Relaxed structures: Fm-3m CaO(100) on I-42d CdSiAs2(110)

8 cells of CaO(100) on 2 of CdSiAs2(110), with [01-1] along [1-11]; the film is strained by +1.5% and −2.3% in the plane and +0.4% along its normal. The learned potential PET-MAD placed the film on the substrate, for up to three pairs of terminations. DFT then relaxed up to 6 Å on each side of the interface, with the rest of the substrate held and the rest of the film rigid, and the same atoms of each slab alone.

The interface (44 As, 64 Ca, 22 Cd, 64 O and 22 Si atoms), relaxed in r2SCAN+rVV10:
216
Lattice="6.8707 0 0 3.262 13.259 0 0 0 56" pbc="T T F"
As 2.677 6.015 7.405
As 7.743 12.645 7.405
As 6.681 2.437 7.9
As 4.877 9.067 7.9
Cd 2.218 3.59 8.3
Cd 7.284 10.22 8.3
Si 6.366 0.138 8.356
Si 4.561 6.768 8.356
As 6.077 5.722 9.787
As 4.272 12.351 9.787
Si 5.933 3.349 9.944
Cd 1.731 6.607 9.874
Si 4.129 9.979 9.944
Cd 6.798 13.237 9.874
As 3.702 2.596 10.204
As 8.768 9.225 10.204
As 7.119 2.643 11.893
As 5.315 9.272 11.893
Cd 0.019 0.017 12.08
Si 2.505 3.314 12.09
Cd 5.085 6.646 12.08
Si 7.571 9.943 12.09
As 2.62 5.673 12.221
As 7.686 12.302 12.221
As 3.515 2.352 13.986
As 8.581 8.982 13.986
Si 3.435 0 14.154
Cd 5.968 3.315 14.154
Si 1.631 6.63 14.154
Cd 4.164 9.944 14.154
As 6.253 5.935 14.323
As 4.449 12.564 14.323
As 2.818 5.935 16.072
As 7.884 12.564 16.072
Si 0 0 16.24
Cd 2.533 3.315 16.24
Si 5.066 6.63 16.24
Cd 7.599 9.944 16.24
As 6.95 2.352 16.409
As 5.146 8.982 16.409
As 6.048 5.667 18.157
As 4.244 12.296 18.157
Cd 3.435 0 18.326
Si 5.968 3.315 18.326
Cd 1.631 6.63 18.326
Si 4.164 9.944 18.326
As 3.72 2.62 18.495
As 8.786 9.25 18.495
As 7.155 2.62 20.243
As 5.351 9.25 20.243
Cd 0 0 20.412
Si 2.533 3.315 20.412
Cd 5.066 6.63 20.412
Si 7.599 9.944 20.412
As 2.613 5.667 20.581
As 7.679 12.296 20.581
As 3.515 2.352 22.329
As 8.581 8.982 22.329
Si 3.435 0 22.498
Cd 5.968 3.315 22.498
Si 1.631 6.63 22.498
Cd 4.164 9.944 22.498
As 6.253 5.935 22.666
As 4.449 12.564 22.666
As 2.82 5.93 24.41
As 7.893 12.537 24.415
Si 5.054 6.664 24.549
Si 6.866 0.034 24.561
Cd 2.59 3.271 24.628
Cd 7.625 9.884 24.619
As 6.952 2.388 24.767
As 5.139 9.016 24.76
As 6.041 5.699 26.448
As 4.206 12.305 26.476
Si 5.926 3.343 26.695
Si 4.125 9.942 26.692
Cd 6.674 13.218 26.658
Cd 1.754 6.266 26.846
As 8.806 9.015 26.894
As 3.705 2.591 26.953
Si 2.294 4.038 28.223
Si 7.392 10.312 28.199
Cd 6.503 0.316 28.373
Cd 4.783 6.795 28.434
As 7.064 2.946 28.725
As 5.252 9.454 28.721
As 7.51 12.374 29.07
As 2.757 5.724 29.813
O 3.06 5.46 31.708
Ca 1.243 3.764 31.812
Ca 4.824 3.77 31.776
Ca 4.66 10.491 31.811
Ca 1.384 0.507 31.875
Ca 4.792 0.508 31.881
O 3.056 2.201 31.901
O 6.43 5.514 31.912
Ca 4.756 7.233 31.878
Ca 8.055 7.239 31.855
O 2.959 8.791 31.925
O 6.414 8.824 31.934
Ca 8.105 10.504 31.852
O 9.816 12.136 31.921
O 6.487 2.152 31.964
O 6.345 12.124 32.005
O 1.361 0.535 34.248
O 4.798 0.529 34.25
Ca 3.061 2.185 34.225
O 1.329 3.858 34.2
O 4.737 3.858 34.201
Ca 3.012 5.49 34.247
Ca 6.445 5.49 34.224
O 4.695 7.141 34.213
O 8.155 7.135 34.215
Ca 2.965 8.823 34.236
O 4.662 10.458 34.248
O 8.106 10.465 34.243
Ca 9.805 12.124 34.244
Ca 6.491 2.172 34.256
Ca 6.401 8.838 34.257
Ca 6.358 12.124 34.264
Ca 1.36 0.525 36.632
Ca 4.795 0.525 36.632
O 3.056 2.183 36.632
O 6.491 2.183 36.632
Ca 1.317 3.84 36.632
Ca 4.752 3.84 36.632
O 3.013 5.497 36.632
O 6.448 5.497 36.632
Ca 4.709 7.155 36.632
Ca 8.144 7.155 36.632
O 2.969 8.812 36.632
O 6.405 8.812 36.632
Ca 4.665 10.47 36.632
Ca 8.101 10.47 36.632
O 6.361 12.127 36.632
O 9.797 12.127 36.632
O 1.36 0.525 39.039
O 4.795 0.525 39.039
Ca 3.056 2.183 39.039
Ca 6.491 2.183 39.039
O 1.317 3.84 39.039
O 4.752 3.84 39.039
Ca 3.013 5.497 39.039
Ca 6.448 5.497 39.039
O 4.709 7.155 39.039
O 8.144 7.155 39.039
Ca 2.969 8.812 39.039
Ca 6.405 8.812 39.039
O 4.665 10.47 39.039
O 8.101 10.47 39.039
Ca 6.361 12.127 39.039
Ca 9.797 12.127 39.039
Ca 1.36 0.525 41.446
Ca 4.795 0.525 41.446
O 3.056 2.183 41.446
O 6.491 2.183 41.446
Ca 1.317 3.84 41.446
Ca 4.752 3.84 41.446
O 3.013 5.497 41.446
O 6.448 5.497 41.446
Ca 4.709 7.155 41.446
Ca 8.144 7.155 41.446
O 2.969 8.812 41.446
O 6.405 8.812 41.446
Ca 4.665 10.47 41.446
Ca 8.101 10.47 41.446
O 6.361 12.127 41.446
O 9.797 12.127 41.446
O 1.36 0.525 43.852
O 4.795 0.525 43.852
Ca 3.056 2.183 43.852
Ca 6.491 2.183 43.852
O 1.317 3.84 43.852
O 4.752 3.84 43.852
Ca 3.013 5.497 43.852
Ca 6.448 5.497 43.852
O 4.709 7.155 43.852
O 8.144 7.155 43.852
Ca 2.969 8.812 43.852
Ca 6.405 8.812 43.852
O 4.665 10.47 43.852
O 8.101 10.47 43.852
Ca 6.361 12.127 43.852
Ca 9.797 12.127 43.852
Ca 1.36 0.524 46.247
Ca 4.796 0.524 46.247
O 3.055 2.183 46.236
O 6.49 2.183 46.236
Ca 1.317 3.839 46.247
Ca 4.752 3.839 46.247
O 3.012 5.498 46.236
O 6.447 5.498 46.236
Ca 4.709 7.154 46.247
Ca 8.144 7.154 46.247
O 2.968 8.812 46.236
O 6.404 8.812 46.236
Ca 4.666 10.468 46.247
Ca 8.101 10.468 46.247
O 6.36 12.127 46.236
O 9.796 12.127 46.236
O 1.36 0.523 48.586
O 4.795 0.523 48.586
Ca 3.057 2.18 48.619
Ca 6.492 2.18 48.619
O 1.316 3.838 48.586
O 4.752 3.838 48.586
Ca 3.013 5.495 48.619
Ca 6.449 5.495 48.619
O 4.708 7.152 48.586
O 8.144 7.152 48.586
Ca 2.97 8.809 48.619
Ca 6.405 8.809 48.619
O 4.665 10.467 48.586
O 8.1 10.467 48.586
Ca 6.362 12.124 48.619
Ca 9.797 12.124 48.619

The strained slab of Fm-3m CaO(100) alone (64 Ca and 64 O atoms), relaxed in r2SCAN+rVV10:
128
Lattice="6.8707 0 0 3.262 13.259 0 0 0 30.24" pbc="T T F"
Ca 1.379 0.493 6.754
Ca 4.814 0.493 6.754
O 3.075 2.151 6.776
O 6.51 2.151 6.776
Ca 1.336 3.808 6.754
Ca 4.771 3.808 6.754
O 3.031 5.465 6.776
O 6.466 5.465 6.776
Ca 4.728 7.123 6.754
Ca 8.163 7.123 6.754
O 2.988 8.78 6.776
O 6.423 8.78 6.776
Ca 4.684 10.437 6.754
Ca 8.12 10.437 6.754
O 6.38 12.095 6.776
O 9.815 12.095 6.776
O 1.379 0.494 9.109
O 4.814 0.494 9.109
Ca 3.075 2.151 9.119
Ca 6.51 2.151 9.119
O 1.335 3.808 9.109
O 4.771 3.808 9.109
Ca 3.031 5.465 9.119
Ca 6.467 5.465 9.119
O 4.727 7.123 9.109
O 8.163 7.123 9.109
Ca 2.988 8.78 9.119
Ca 6.423 8.78 9.119
O 4.684 10.438 9.109
O 8.119 10.438 9.109
Ca 6.38 12.095 9.119
Ca 9.815 12.095 9.119
Ca 1.379 0.494 11.51
Ca 4.814 0.494 11.51
O 3.075 2.152 11.51
O 6.51 2.152 11.51
Ca 1.335 3.809 11.51
Ca 4.771 3.809 11.51
O 3.031 5.466 11.51
O 6.467 5.466 11.51
Ca 4.727 7.124 11.51
Ca 8.163 7.124 11.51
O 2.988 8.781 11.51
O 6.423 8.781 11.51
Ca 4.684 10.438 11.51
Ca 8.119 10.438 11.51
O 6.38 12.096 11.51
O 9.815 12.096 11.51
O 1.379 0.494 13.917
O 4.814 0.494 13.917
Ca 3.075 2.152 13.917
Ca 6.51 2.152 13.917
O 1.335 3.809 13.917
O 4.771 3.809 13.917
Ca 3.031 5.466 13.917
Ca 6.467 5.466 13.917
O 4.727 7.124 13.917
O 8.163 7.124 13.917
Ca 2.988 8.781 13.917
Ca 6.423 8.781 13.917
O 4.684 10.438 13.917
O 8.119 10.438 13.917
Ca 6.38 12.096 13.917
Ca 9.815 12.096 13.917
Ca 1.379 0.494 16.324
Ca 4.814 0.494 16.324
O 3.075 2.152 16.324
O 6.51 2.152 16.324
Ca 1.335 3.809 16.324
Ca 4.771 3.809 16.324
O 3.031 5.466 16.324
O 6.467 5.466 16.324
Ca 4.727 7.124 16.324
Ca 8.163 7.124 16.324
O 2.988 8.781 16.324
O 6.423 8.781 16.324
Ca 4.684 10.438 16.324
Ca 8.119 10.438 16.324
O 6.38 12.096 16.324
O 9.815 12.096 16.324
O 1.379 0.494 18.73
O 4.814 0.494 18.73
Ca 3.075 2.152 18.73
Ca 6.51 2.152 18.73
O 1.335 3.809 18.73
O 4.771 3.809 18.73
Ca 3.031 5.466 18.73
Ca 6.467 5.466 18.73
O 4.727 7.124 18.73
O 8.163 7.124 18.73
Ca 2.988 8.781 18.73
Ca 6.423 8.781 18.73
O 4.684 10.438 18.73
O 8.119 10.438 18.73
Ca 6.38 12.096 18.73
Ca 9.815 12.096 18.73
Ca 1.379 0.493 21.125
Ca 4.814 0.493 21.125
O 3.074 2.152 21.114
O 6.509 2.152 21.114
Ca 1.336 3.808 21.125
Ca 4.771 3.808 21.125
O 3.03 5.467 21.114
O 6.466 5.467 21.114
Ca 4.728 7.123 21.125
Ca 8.163 7.123 21.125
O 2.987 8.781 21.114
O 6.422 8.781 21.114
Ca 4.684 10.437 21.125
Ca 8.12 10.437 21.125
O 6.379 12.096 21.114
O 9.814 12.096 21.114
O 1.378 0.492 23.464
O 4.814 0.492 23.464
Ca 3.075 2.149 23.497
Ca 6.511 2.149 23.497
O 1.335 3.806 23.464
O 4.77 3.806 23.464
Ca 3.032 5.464 23.497
Ca 6.467 5.464 23.497
O 4.727 7.121 23.464
O 8.162 7.121 23.464
Ca 2.989 8.778 23.497
Ca 6.424 8.778 23.497
O 4.684 10.436 23.464
O 8.119 10.436 23.464
Ca 6.381 12.093 23.497
Ca 9.816 12.093 23.497
